Relaxed structures from a DFT study of an adlayer of atomic I on Al/Ni-terminated NiAl(110)

They can include metastable forms and reference structures, such as a clean host or a free molecule. Learned potentials proposed many of the starting structures, and made any amorphous part.

A slab (Al32INi32), relaxed in rev-vdW-DF2 with the first 32 atoms held:
65
Lattice="9.9787 0 0 -3.3262 9.408 0 0 0 22.5" pbc="T T F"
Ni 0 0 6
Al 2.495 0 6
Ni 4.989 0 6
Al 7.484 0 6
Al -0.832 2.352 6
Ni 1.663 2.352 6
Al 4.158 2.352 6
Ni 6.652 2.352 6
Ni -1.663 4.704 6
Al 0.832 4.704 6
Ni 3.326 4.704 6
Al 5.821 4.704 6
Al -2.495 7.056 6
Ni 0 7.056 6
Al 2.495 7.056 6
Ni 4.989 7.056 6
Al 0.832 1.176 8.037
Ni 3.326 1.176 8.037
Al 5.821 1.176 8.037
Ni 8.316 1.176 8.037
Ni 0 3.528 8.037
Al 2.495 3.528 8.037
Ni 4.989 3.528 8.037
Al 7.484 3.528 8.037
Al -0.832 5.88 8.037
Ni 1.663 5.88 8.037
Al 4.158 5.88 8.037
Ni 6.653 5.88 8.037
Ni -1.663 8.232 8.037
Al 0.832 8.232 8.037
Ni 3.326 8.232 8.037
Al 5.821 8.232 8.037
Al 7.484 0 10.044
Ni 6.661 2.355 10.027
Al 9.144 2.354 10.046
Al 0.832 4.704 10.044
Ni 3.326 4.713 10.027
Ni 8.315 4.695 10.027
Al 2.497 7.054 10.046
Ni 4.981 7.053 10.027
Al 2.494 0 10.062
Ni 4.976 0.008 10.056
Ni 1.674 2.343 10.056
Al 4.161 2.357 10.072
Al 5.821 4.704 10.053
Ni -0.012 7.066 10.056
Al 7.481 7.051 10.072
Ni -3.314 9.4 10.056
Ni 3.342 1.197 12.012
Ni 8.304 1.173 11.973
Ni -0.001 3.54 11.973
Ni 5.007 3.553 11.987
Ni 1.664 5.869 11.973
Ni 6.635 5.855 11.987
Ni -1.677 8.211 12.013
Ni 3.337 8.235 11.973
Al 0.768 1.221 12.112
Al 5.841 1.191 12.144
Al 2.502 3.552 12.143
Al -0.839 5.856 12.144
Al 0.894 8.188 12.111
Al 5.801 8.217 12.143
Al 7.487 3.526 12.175
Al 4.154 5.883 12.175
I 2.486 0.007 14.258

A slab (Al32INi32), relaxed in rev-vdW-DF2 with the first 32 atoms held:
65
Lattice="9.9787 0 0 -3.3262 9.408 0 0 0 22.5" pbc="T T F"
Ni 0 0 6
Al 2.495 0 6
Ni 4.989 0 6
Al 7.484 0 6
Al -0.832 2.352 6
Ni 1.663 2.352 6
Al 4.158 2.352 6
Ni 6.652 2.352 6
Ni -1.663 4.704 6
Al 0.832 4.704 6
Ni 3.326 4.704 6
Al 5.821 4.704 6
Al -2.495 7.056 6
Ni 0 7.056 6
Al 2.495 7.056 6
Ni 4.989 7.056 6
Al 0.832 1.176 8.037
Ni 3.326 1.176 8.037
Al 5.821 1.176 8.037
Ni 8.316 1.176 8.037
Ni 0 3.528 8.037
Al 2.495 3.528 8.037
Ni 4.989 3.528 8.037
Al 7.484 3.528 8.037
Al -0.832 5.88 8.037
Ni 1.663 5.88 8.037
Al 4.158 5.88 8.037
Ni 6.653 5.88 8.037
Ni -1.663 8.232 8.037
Al 0.832 8.232 8.037
Ni 3.326 8.232 8.037
Al 5.821 8.232 8.037
Al 7.47 0.003 10.05
Ni 6.65 2.363 10.021
Al 9.139 2.352 10.047
Al 0.829 4.712 10.046
Ni 3.337 4.72 10.031
Al 5.824 4.717 10.042
Ni 8.307 4.71 10.027
Al 7.472 7.048 10.041
Ni -0.012 7.055 10.021
Ni 4.979 7.063 10.032
Ni 6.641 9.393 10.033
Al 2.487 0.012 10.077
Ni 4.966 0.016 10.067
Ni 1.656 2.357 10.092
Al 4.144 2.355 10.077
Al 2.487 7.068 10.05
Ni -0.009 3.536 11.948
Ni 3.348 1.161 12.045
Ni 8.303 1.174 11.974
Ni 5.019 3.582 11.957
Ni 1.661 5.891 11.975
Ni 6.649 5.882 11.981
Ni -1.705 8.185 11.955
Ni 3.318 8.238 11.982
Al 0.781 1.162 12.149
Al 5.843 1.193 12.138
Al 2.493 3.579 12.147
Al 0.824 8.204 12.136
Al 7.49 3.531 12.168
Al -0.833 5.874 12.169
Al 4.154 5.899 12.18
Al 5.802 8.229 12.179
I 2.461 1.763 14.464

A slab (Al32I2Ni32), relaxed in rev-vdW-DF2 with the first 32 atoms held:
66
Lattice="9.9787 0 0 -3.3262 9.408 0 0 0 22.5" pbc="T T F"
Ni 0 0 6
Al 2.495 0 6
Ni 4.989 0 6
Al 7.484 0 6
Al -0.832 2.352 6
Ni 1.663 2.352 6
Al 4.158 2.352 6
Ni 6.652 2.352 6
Ni -1.663 4.704 6
Al 0.832 4.704 6
Ni 3.326 4.704 6
Al 5.821 4.704 6
Al -2.495 7.056 6
Ni 0 7.056 6
Al 2.495 7.056 6
Ni 4.989 7.056 6
Al 0.832 1.176 8.037
Ni 3.326 1.176 8.037
Al 5.821 1.176 8.037
Ni 8.316 1.176 8.037
Ni 0 3.528 8.037
Al 2.495 3.528 8.037
Ni 4.989 3.528 8.037
Al 7.484 3.528 8.037
Al -0.832 5.88 8.037
Ni 1.663 5.88 8.037
Al 4.158 5.88 8.037
Ni 6.653 5.88 8.037
Ni -1.663 8.232 8.037
Al 0.832 8.232 8.037
Ni 3.326 8.232 8.037
Al 5.821 8.232 8.037
Ni 0 0 10.026
Al 2.495 0.003 10.039
Ni 4.989 0 10.023
Al 4.158 9.405 10.039
Al -0.83 2.346 10.058
Al 4.159 2.346 10.059
Ni 1.642 2.357 10.051
Ni 6.633 2.354 10.053
Ni -1.663 4.704 10.084
Al 0.831 4.707 10.054
Ni 3.326 4.704 10.075
Al 5.822 4.702 10.054
Al -2.497 7.062 10.058
Ni 0.019 7.054 10.053
Al 2.494 7.062 10.059
Ni 5.01 7.051 10.051
Ni 3.31 1.145 11.98
Ni 8.299 1.14 11.976
Ni -0.001 3.505 12.011
Ni 4.975 3.512 12.014
Ni 1.678 5.896 12.014
Ni 6.654 5.903 12.011
Ni -1.646 8.268 11.976
Ni 3.342 8.263 11.98
Al 2.531 3.468 12.091
Al 7.525 3.461 12.094
Al -0.872 5.947 12.093
Al 4.122 5.94 12.091
Al 0.82 1.154 12.162
Al 5.809 1.151 12.154
Al 0.844 8.257 12.154
Al 5.832 8.254 12.162
I 5.92 4.64 14.263
I 0.734 4.768 14.263

A slab (Al32I2Ni32), relaxed in rev-vdW-DF2 with the first 32 atoms held:
66
Lattice="9.9787 0 0 -3.3262 9.408 0 0 0 22.5" pbc="T T F"
Ni 0 0 6
Al 2.495 0 6
Ni 4.989 0 6
Al 7.484 0 6
Al -0.832 2.352 6
Ni 1.663 2.352 6
Al 4.158 2.352 6
Ni 6.652 2.352 6
Ni -1.663 4.704 6
Al 0.832 4.704 6
Ni 3.326 4.704 6
Al 5.821 4.704 6
Al -2.495 7.056 6
Ni 0 7.056 6
Al 2.495 7.056 6
Ni 4.989 7.056 6
Al 0.832 1.176 8.037
Ni 3.326 1.176 8.037
Al 5.821 1.176 8.037
Ni 8.316 1.176 8.037
Ni 0 3.528 8.037
Al 2.495 3.528 8.037
Ni 4.989 3.528 8.037
Al 7.484 3.528 8.037
Al -0.832 5.88 8.037
Ni 1.663 5.88 8.037
Al 4.158 5.88 8.037
Ni 6.653 5.88 8.037
Ni -1.663 8.232 8.037
Al 0.832 8.232 8.037
Ni 3.326 8.232 8.037
Al 5.821 8.232 8.037
Al 2.494 0.001 10.032
Al 4.156 2.353 10.031
Al 5.819 4.706 10.033
Al 7.482 7.056 10.031
Ni 5.001 0.002 10.056
Al 7.483 0.002 10.058
Ni 9.965 0.001 10.055
Ni 6.655 2.342 10.055
Ni 1.657 2.364 10.055
Al 9.146 2.353 10.082
Ni -1.652 4.705 10.055
Al 0.83 4.704 10.058
Ni 3.312 4.705 10.056
Ni 0.003 7.045 10.055
Al 2.493 7.057 10.082
Ni 4.983 7.07 10.055
Ni 3.314 1.165 11.964
Ni 8.315 1.177 12.023
Ni -0.005 3.53 12.023
Ni 4.997 3.544 11.965
Ni 1.66 5.881 12.023
Ni 6.64 5.869 11.966
Ni -1.656 8.246 11.964
Ni 3.324 8.236 12.023
Al 0.846 1.166 12.134
Al 5.751 1.226 12.118
Al 2.56 3.482 12.118
Al 7.465 3.542 12.135
Al -0.902 5.929 12.117
Al 4.171 5.871 12.133
Al 0.812 8.245 12.134
Al 5.886 8.187 12.117
I 7.474 0.007 14.273
I 0.84 4.698 14.273

A slab (Al32I2Ni32), relaxed in rev-vdW-DF2 with the first 32 atoms held:
66
Lattice="9.9787 0 0 -3.3262 9.408 0 0 0 22.5" pbc="T T F"
Ni 0 0 6
Al 2.495 0 6
Ni 4.989 0 6
Al 7.484 0 6
Al -0.832 2.352 6
Ni 1.663 2.352 6
Al 4.158 2.352 6
Ni 6.652 2.352 6
Ni -1.663 4.704 6
Al 0.832 4.704 6
Ni 3.326 4.704 6
Al 5.821 4.704 6
Al -2.495 7.056 6
Ni 0 7.056 6
Al 2.495 7.056 6
Ni 4.989 7.056 6
Al 0.832 1.176 8.037
Ni 3.326 1.176 8.037
Al 5.821 1.176 8.037
Ni 8.316 1.176 8.037
Ni 0 3.528 8.037
Al 2.495 3.528 8.037
Ni 4.989 3.528 8.037
Al 7.484 3.528 8.037
Al -0.832 5.88 8.037
Ni 1.663 5.88 8.037
Al 4.158 5.88 8.037
Ni 6.653 5.88 8.037
Ni -1.663 8.232 8.037
Al 0.832 8.232 8.037
Ni 3.326 8.232 8.037
Al 5.821 8.232 8.037
Al -2.495 7.056 10.04
Ni 0 7.056 10.022
Al 2.495 7.055 10.039
Ni 4.989 7.056 10.023
Ni 4.968 0.004 10.052
Ni 9.958 0.004 10.051
Al -0.832 2.352 10.055
Ni 1.663 2.352 10.078
Al 4.159 2.351 10.055
Ni 6.653 2.352 10.081
Ni -1.642 4.7 10.052
Al 0.832 4.71 10.06
Ni 3.348 4.7 10.05
Al 5.821 4.71 10.059
Al -0.832 9.402 10.06
Al 4.158 9.401 10.059
Ni 3.314 1.158 12.012
Ni 8.307 1.154 12.01
Ni 0.011 3.547 12.012
Ni 4.997 3.551 12.011
Ni 1.681 5.913 11.978
Ni 6.67 5.914 11.977
Ni -1.681 8.198 11.978
Ni 3.308 8.197 11.977
Al 0.868 1.113 12.095
Al 5.858 1.111 12.097
Al 2.459 3.59 12.093
Al 7.447 3.592 12.094
Al -0.819 5.904 12.158
Al 4.17 5.904 12.16
Al 0.819 8.207 12.157
Al 5.808 8.207 12.159
I 4.196 2.328 14.261
I 9.128 2.36 14.261

A slab (Al32I2Ni32), relaxed in rev-vdW-DF2 with the first 32 atoms held:
66
Lattice="9.9787 0 0 -3.3262 9.408 0 0 0 22.5" pbc="T T F"
Ni 0 0 6
Al 2.495 0 6
Ni 4.989 0 6
Al 7.484 0 6
Al -0.832 2.352 6
Ni 1.663 2.352 6
Al 4.158 2.352 6
Ni 6.652 2.352 6
Ni -1.663 4.704 6
Al 0.832 4.704 6
Ni 3.326 4.704 6
Al 5.821 4.704 6
Al -2.495 7.056 6
Ni 0 7.056 6
Al 2.495 7.056 6
Ni 4.989 7.056 6
Al 0.832 1.176 8.037
Ni 3.326 1.176 8.037
Al 5.821 1.176 8.037
Ni 8.316 1.176 8.037
Ni 0 3.528 8.037
Al 2.495 3.528 8.037
Ni 4.989 3.528 8.037
Al 7.484 3.528 8.037
Al -0.832 5.88 8.037
Ni 1.663 5.88 8.037
Al 4.158 5.88 8.037
Ni 6.653 5.88 8.037
Ni -1.663 8.232 8.037
Al 0.832 8.232 8.037
Ni 3.326 8.232 8.037
Al 5.821 8.232 8.037
Ni 3.334 4.717 10.027
Al 5.816 4.707 10.039
Ni 4.98 7.044 10.027
Al 2.498 7.053 10.04
Ni 4.97 0.001 10.052
Al 7.482 0 10.061
Ni 1.668 2.361 10.072
Al 4.158 2.353 10.06
Ni 6.67 2.352 10.053
Al 9.144 2.354 10.053
Ni -1.657 4.687 10.053
Al 0.831 4.706 10.061
Ni -0.007 7.074 10.052
Al 7.483 7.055 10.06
Al -0.83 9.407 10.053
Ni 6.646 9.4 10.072
Ni 8.314 1.143 12.017
Al 0.831 1.176 12.037
Ni 3.329 1.21 12.016
Ni 0.031 3.541 12.017
Ni 4.995 3.548 11.975
Ni 1.677 5.895 11.976
Ni 6.636 5.868 11.975
Ni -1.694 8.218 12.016
Ni 3.317 8.213 11.976
Al 5.82 1.176 12.119
Al 2.525 3.574 12.135
Al 7.424 3.571 12.127
Al -0.832 5.881 12.119
Al 0.887 8.193 12.125
Al 5.788 8.188 12.135
Al 4.157 5.881 12.194
I 9.044 2.425 14.272
I -0.758 9.357 14.272

A slab (Al32I3Ni32), relaxed in rev-vdW-DF2 with the first 32 atoms held:
67
Lattice="9.9787 0 0 -3.3262 9.408 0 0 0 22.5" pbc="T T F"
Ni 0 0 6
Al 2.495 0 6
Ni 4.989 0 6
Al 7.484 0 6
Al -0.832 2.352 6
Ni 1.663 2.352 6
Al 4.158 2.352 6
Ni 6.652 2.352 6
Ni -1.663 4.704 6
Al 0.832 4.704 6
Ni 3.326 4.704 6
Al 5.821 4.704 6
Al -2.495 7.056 6
Ni 0 7.056 6
Al 2.495 7.056 6
Ni 4.989 7.056 6
Al 0.832 1.176 8.037
Ni 3.326 1.176 8.037
Al 5.821 1.176 8.037
Ni 8.316 1.176 8.037
Ni 0 3.528 8.037
Al 2.495 3.528 8.037
Ni 4.989 3.528 8.037
Al 7.484 3.528 8.037
Al -0.832 5.88 8.037
Ni 1.663 5.88 8.037
Al 4.158 5.88 8.037
Ni 6.653 5.88 8.037
Ni -1.663 8.232 8.037
Al 0.832 8.232 8.037
Ni 3.326 8.232 8.037
Al 5.821 8.232 8.037
Al 7.48 0.001 10.044
Al -0.831 2.351 10.049
Al 4.156 2.355 10.05
Al 0.829 4.707 10.044
Ni 3.335 4.7 10.049
Ni 4.996 7.049 10.049
Al 2.491 7.059 10.027
Al 7.481 7.056 10.05
Ni 4.975 0.007 10.05
Ni 6.649 2.346 10.072
Ni 1.665 2.363 10.081
Ni -1.659 4.709 10.072
Al 5.815 4.708 10.069
Ni -0.011 7.067 10.05
Al -0.828 9.406 10.068
Ni 6.643 9.402 10.081
Ni 3.337 1.176 12.018
Ni 8.297 1.173 12.016
Ni -0.004 3.547 12.016
Ni 4.989 3.525 12.022
Ni 1.683 5.918 11.966
Ni 6.655 5.881 12.022
Ni -1.659 8.222 12.018
Ni 3.298 8.201 11.967
Al 0.879 1.142 12.079
Al 5.858 1.115 12.099
Al 2.45 3.602 12.098
Al 7.441 3.558 12.079
Al -0.761 5.865 12.099
Al 4.14 5.893 12.139
Al 5.736 8.25 12.098
Al 0.843 8.224 12.156
I -0.669 2.237 14.273
I 4.041 2.425 14.277
I 7.377 7.141 14.277

A slab (Al32I3Ni32), relaxed in rev-vdW-DF2 with the first 32 atoms held:
67
Lattice="9.9787 0 0 -3.3262 9.408 0 0 0 22.5" pbc="T T F"
Ni 0 0 6
Al 2.495 0 6
Ni 4.989 0 6
Al 7.484 0 6
Al -0.832 2.352 6
Ni 1.663 2.352 6
Al 4.158 2.352 6
Ni 6.652 2.352 6
Ni -1.663 4.704 6
Al 0.832 4.704 6
Ni 3.326 4.704 6
Al 5.821 4.704 6
Al -2.495 7.056 6
Ni 0 7.056 6
Al 2.495 7.056 6
Ni 4.989 7.056 6
Al 0.832 1.176 8.037
Ni 3.326 1.176 8.037
Al 5.821 1.176 8.037
Ni 8.316 1.176 8.037
Ni 0 3.528 8.037
Al 2.495 3.528 8.037
Ni 4.989 3.528 8.037
Al 7.484 3.528 8.037
Al -0.832 5.88 8.037
Ni 1.663 5.88 8.037
Al 4.158 5.88 8.037
Ni 6.653 5.88 8.037
Ni -1.663 8.232 8.037
Al 0.832 8.232 8.037
Ni 3.326 8.232 8.037
Al 5.821 8.232 8.037
Al 2.497 0.001 10.045
Ni 6.662 2.342 10.05
Ni 1.654 2.362 10.048
Al 4.159 2.35 10.026
Ni 3.315 4.709 10.049
Al 5.821 4.701 10.045
Al -2.495 7.057 10.048
Ni 1.676 9.402 10.049
Ni 0.007 0.007 10.078
Al 7.481 0.002 10.069
Al -0.831 2.353 10.05
Al 0.836 4.701 10.07
Ni 8.309 4.699 10.075
Ni 4.986 7.047 10.079
Ni 0.004 7.064 10.073
Al 2.496 7.054 10.05
Ni 3.352 1.209 11.967
Ni 8.316 1.181 12.019
Ni 0 3.526 12.022
Ni 4.966 3.492 11.966
Ni 1.663 5.883 12.022
Ni 6.648 5.864 12.012
Ni -1.649 8.242 12.014
Ni 3.32 8.232 12.019
Al 0.91 1.161 12.098
Al 2.51 3.516 12.145
Al 7.409 3.542 12.102
Al 4.199 5.809 12.1
Al -0.791 5.852 12.08
Al 0.793 8.297 12.1
Al 5.778 8.263 12.082
Al 5.806 1.185 12.151
I -0.814 2.333 14.276
I 2.553 7.019 14.276
I 7.412 7.102 14.271

A slab (Al32I3Ni32), relaxed in rev-vdW-DF2 with the first 32 atoms held:
67
Lattice="9.9787 0 0 -3.3262 9.408 0 0 0 22.5" pbc="T T F"
Ni 0 0 6
Al 2.495 0 6
Ni 4.989 0 6
Al 7.484 0 6
Al -0.832 2.352 6
Ni 1.663 2.352 6
Al 4.158 2.352 6
Ni 6.652 2.352 6
Ni -1.663 4.704 6
Al 0.832 4.704 6
Ni 3.326 4.704 6
Al 5.821 4.704 6
Al -2.495 7.056 6
Ni 0 7.056 6
Al 2.495 7.056 6
Ni 4.989 7.056 6
Al 0.832 1.176 8.037
Ni 3.326 1.176 8.037
Al 5.821 1.176 8.037
Ni 8.316 1.176 8.037
Ni 0 3.528 8.037
Al 2.495 3.528 8.037
Ni 4.989 3.528 8.037
Al 7.484 3.528 8.037
Al -0.832 5.88 8.037
Ni 1.663 5.88 8.037
Al 4.158 5.88 8.037
Ni 6.653 5.88 8.037
Ni -1.663 8.232 8.037
Al 0.832 8.232 8.037
Ni 3.326 8.232 8.037
Al 5.821 8.232 8.037
Al -0.831 2.352 10.023
Al 0.835 4.708 10.048
Al 2.495 7.056 10.041
Al 4.155 9.403 10.048
Ni 0.018 0.006 10.055
Al 2.49 0.003 10.052
Ni 4.988 0.004 10.065
Ni 1.664 2.333 10.056
Al 4.159 2.352 10.076
Ni 6.654 2.371 10.055
Ni 3.328 4.7 10.065
Al 5.827 4.7 10.052
Ni 8.298 4.697 10.055
Al -2.494 7.055 10.076
Ni -0.004 7.056 10.065
Ni 4.994 7.056 10.065
Ni 3.351 1.161 12.03
Ni 8.321 1.18 11.959
Ni -0.002 3.522 11.959
Ni 4.967 3.542 12.03
Ni 1.646 5.852 12.02
Al 4.147 5.888 12.038
Ni 6.632 5.896 12.031
Ni -1.641 8.213 12.03
Al 0.845 8.223 12.039
Ni 3.347 8.257 12.02
Al 0.764 1.224 12.136
Al 5.848 1.192 12.116
Al 2.471 3.51 12.117
Al 7.556 3.477 12.136
Al -0.838 5.849 12.116
Al 5.83 8.26 12.117
I 2.345 0.105 14.284
I 5.978 4.592 14.284
I 2.495 7.056 14.286

A slab (Al32I3Ni32), relaxed in rev-vdW-DF2 with the first 32 atoms held:
67
Lattice="9.9787 0 0 -3.3262 9.408 0 0 0 22.5" pbc="T T F"
Ni 0 0 6
Al 2.495 0 6
Ni 4.989 0 6
Al 7.484 0 6
Al -0.832 2.352 6
Ni 1.663 2.352 6
Al 4.158 2.352 6
Ni 6.652 2.352 6
Ni -1.663 4.704 6
Al 0.832 4.704 6
Ni 3.326 4.704 6
Al 5.821 4.704 6
Al -2.495 7.056 6
Ni 0 7.056 6
Al 2.495 7.056 6
Ni 4.989 7.056 6
Al 0.832 1.176 8.037
Ni 3.326 1.176 8.037
Al 5.821 1.176 8.037
Ni 8.316 1.176 8.037
Ni 0 3.528 8.037
Al 2.495 3.528 8.037
Ni 4.989 3.528 8.037
Al 7.484 3.528 8.037
Al -0.832 5.88 8.037
Ni 1.663 5.88 8.037
Al 4.158 5.88 8.037
Ni 6.653 5.88 8.037
Ni -1.663 8.232 8.037
Al 0.832 8.232 8.037
Ni 3.326 8.232 8.037
Al 5.821 8.232 8.037
Al 2.495 0.009 10.027
Ni 4.986 0.011 10.024
Al 7.483 0.014 10.041
Ni 9.961 0.021 10.039
Al 9.133 2.344 10.036
Ni 1.63 2.358 10.044
Al 5.797 4.712 10.047
Ni 4.991 7.052 10.047
Al 4.147 2.369 10.056
Ni 6.632 2.353 10.073
Al 0.822 4.723 10.073
Ni 3.315 4.722 10.09
Ni 8.305 4.698 10.073
Ni -0.003 7.074 10.098
Al 2.471 7.065 10.062
Al 7.472 7.057 10.054
Ni -1.66 8.257 11.945
Ni 3.312 1.174 11.969
Ni 8.282 1.156 12.011
Ni -0.022 3.503 11.975
Ni 4.987 3.51 12.027
Al 7.466 3.524 12.049
Ni 1.672 5.887 12.05
Ni 6.663 5.881 12.016
Ni 3.337 8.28 11.952
Al 0.883 1.133 12.123
Al 2.488 3.504 12.106
Al -0.861 5.906 12.133
Al 4.105 5.954 12.107
Al 5.827 8.242 12.123
Al 5.779 1.157 12.159
Al 0.829 8.289 12.164
I -0.819 2.401 14.264
I 5.589 4.881 14.28
I 0.745 6.427 14.483

A slab (Al32I4Ni32), relaxed in rev-vdW-DF2 with the first 32 atoms held:
68
Lattice="9.9787 0 0 -3.3262 9.408 0 0 0 22.5" pbc="T T F"
Ni 0 0 6
Al 2.495 0 6
Ni 4.989 0 6
Al 7.484 0 6
Al -0.832 2.352 6
Ni 1.663 2.352 6
Al 4.158 2.352 6
Ni 6.652 2.352 6
Ni -1.663 4.704 6
Al 0.832 4.704 6
Ni 3.326 4.704 6
Al 5.821 4.704 6
Al -2.495 7.056 6
Ni 0 7.056 6
Al 2.495 7.056 6
Ni 4.989 7.056 6
Al 0.832 1.176 8.037
Ni 3.326 1.176 8.037
Al 5.821 1.176 8.037
Ni 8.316 1.176 8.037
Ni 0 3.528 8.037
Al 2.495 3.528 8.037
Ni 4.989 3.528 8.037
Al 7.484 3.528 8.037
Al -0.832 5.88 8.037
Ni 1.663 5.88 8.037
Al 4.158 5.88 8.037
Ni 6.653 5.88 8.037
Ni -1.663 8.232 8.037
Al 0.832 8.232 8.037
Ni 3.326 8.232 8.037
Al 5.821 8.232 8.037
Al 2.496 -0.001 10.044
Al 7.483 0.001 10.044
Al 0.831 4.705 10.044
Al 5.822 4.703 10.044
Ni 0 0 10.066
Ni 4.99 0.001 10.072
Al -0.83 2.35 10.055
Ni 1.663 2.352 10.067
Al 4.156 2.353 10.056
Ni 6.652 2.352 10.073
Ni -1.663 4.703 10.072
Ni 3.326 4.704 10.066
Ni 0.001 7.056 10.072
Al 2.497 7.055 10.055
Ni 4.99 7.056 10.065
Al 7.483 7.057 10.055
Ni 3.309 1.175 12.023
Ni 8.321 1.159 12.023
Ni 0.015 3.529 12.022
Ni 4.984 3.544 12.023
Ni 1.667 5.866 12.022
Ni 6.637 5.879 12.023
Ni -1.667 8.247 12.023
Ni 3.344 8.232 12.023
Al 0.788 1.207 12.084
Al 5.767 1.214 12.076
Al 2.539 3.497 12.084
Al 7.537 3.489 12.076
Al -0.884 5.917 12.075
Al 4.114 5.911 12.084
Al 0.886 8.195 12.076
Al 5.865 8.201 12.084
I 7.3 0.131 14.284
I 6.005 4.574 14.284
I 0.65 4.834 14.285
I -0.648 9.28 14.285

A slab (Al32I4Ni32), relaxed in rev-vdW-DF2 with the first 32 atoms held:
68
Lattice="9.9787 0 0 -3.3262 9.408 0 0 0 22.5" pbc="T T F"
Ni 0 0 6
Al 2.495 0 6
Ni 4.989 0 6
Al 7.484 0 6
Al -0.832 2.352 6
Ni 1.663 2.352 6
Al 4.158 2.352 6
Ni 6.652 2.352 6
Ni -1.663 4.704 6
Al 0.832 4.704 6
Ni 3.326 4.704 6
Al 5.821 4.704 6
Al -2.495 7.056 6
Ni 0 7.056 6
Al 2.495 7.056 6
Ni 4.989 7.056 6
Al 0.832 1.176 8.037
Ni 3.326 1.176 8.037
Al 5.821 1.176 8.037
Ni 8.316 1.176 8.037
Ni 0 3.528 8.037
Al 2.495 3.528 8.037
Ni 4.989 3.528 8.037
Al 7.484 3.528 8.037
Al -0.832 5.88 8.037
Ni 1.663 5.88 8.037
Al 4.158 5.88 8.037
Ni 6.653 5.88 8.037
Ni -1.663 8.232 8.037
Al 0.832 8.232 8.037
Ni 3.326 8.232 8.037
Al 5.821 8.232 8.037
Al 7.482 0.007 10.044
Al 0.833 4.697 10.044
Al 5.819 4.711 10.044
Al -0.83 9.401 10.044
Ni 0 0 10.057
Ni 4.989 0 10.083
Ni 1.665 2.346 10.07
Al -0.832 2.352 10.055
Al 4.158 2.352 10.055
Ni 6.65 2.357 10.07
Ni -1.663 4.704 10.057
Ni 3.326 4.704 10.083
Al -2.494 7.056 10.055
Ni 0.003 7.051 10.07
Al 2.495 7.056 10.055
Ni 4.987 7.061 10.07
Ni 3.313 1.167 12.02
Ni 8.319 1.169 12.027
Ni -0.004 3.535 12.027
Ni 5.004 3.536 12.02
Ni 1.649 5.872 12.02
Ni 6.657 5.873 12.027
Ni -1.666 8.239 12.027
Ni 3.34 8.241 12.02
Al 0.785 1.201 12.074
Al 5.773 1.218 12.088
Al 2.543 3.485 12.087
Al 7.53 3.503 12.074
Al -0.878 5.905 12.074
Al 4.11 5.923 12.087
Al 0.88 8.189 12.088
Al 5.868 8.207 12.074
I 7.337 0.087 14.287
I 0.986 4.61 14.287
I 5.666 4.799 14.286
I -0.685 9.32 14.287

A slab (Al32I4Ni32), relaxed in rev-vdW-DF2 with the first 32 atoms held:
68
Lattice="9.9787 0 0 -3.3262 9.408 0 0 0 22.5" pbc="T T F"
Ni 0 0 6
Al 2.495 0 6
Ni 4.989 0 6
Al 7.484 0 6
Al -0.832 2.352 6
Ni 1.663 2.352 6
Al 4.158 2.352 6
Ni 6.652 2.352 6
Ni -1.663 4.704 6
Al 0.832 4.704 6
Ni 3.326 4.704 6
Al 5.821 4.704 6
Al -2.495 7.056 6
Ni 0 7.056 6
Al 2.495 7.056 6
Ni 4.989 7.056 6
Al 0.832 1.176 8.037
Ni 3.326 1.176 8.037
Al 5.821 1.176 8.037
Ni 8.316 1.176 8.037
Ni 0 3.528 8.037
Al 2.495 3.528 8.037
Ni 4.989 3.528 8.037
Al 7.484 3.528 8.037
Al -0.832 5.88 8.037
Ni 1.663 5.88 8.037
Al 4.158 5.88 8.037
Ni 6.653 5.88 8.037
Ni -1.663 8.232 8.037
Al 0.832 8.232 8.037
Ni 3.326 8.232 8.037
Al 5.821 8.232 8.037
Al 2.487 -0.001 10.044
Al 7.476 -0.001 10.044
Al 0.839 4.705 10.044
Al 5.828 4.705 10.044
Ni 4.983 0 10.07
Ni 9.973 0.001 10.07
Al -0.832 2.352 10.055
Ni 1.663 2.352 10.083
Al 4.158 2.352 10.055
Ni 6.652 2.352 10.083
Ni -1.657 4.704 10.07
Ni 3.332 4.703 10.07
Al -2.495 7.056 10.055
Ni 0 7.056 10.057
Al 2.495 7.056 10.055
Ni 4.989 7.056 10.057
Ni 3.322 1.16 12.02
Ni 8.312 1.16 12.02
Ni 0.003 3.544 12.02
Ni 4.992 3.544 12.02
Ni 1.655 5.881 12.027
Ni 6.644 5.881 12.027
Ni -1.655 8.231 12.027
Ni 3.334 8.231 12.027
Al 0.775 1.207 12.088
Al 5.764 1.208 12.087
Al 2.551 3.497 12.088
Al 7.541 3.497 12.087
Al -0.87 5.916 12.074
Al 4.119 5.916 12.074
Al 0.87 8.196 12.074
Al 5.86 8.197 12.074
I 2.36 0.112 14.287
I 7.342 0.117 14.287
I 0.966 4.592 14.287
I 5.963 4.587 14.287
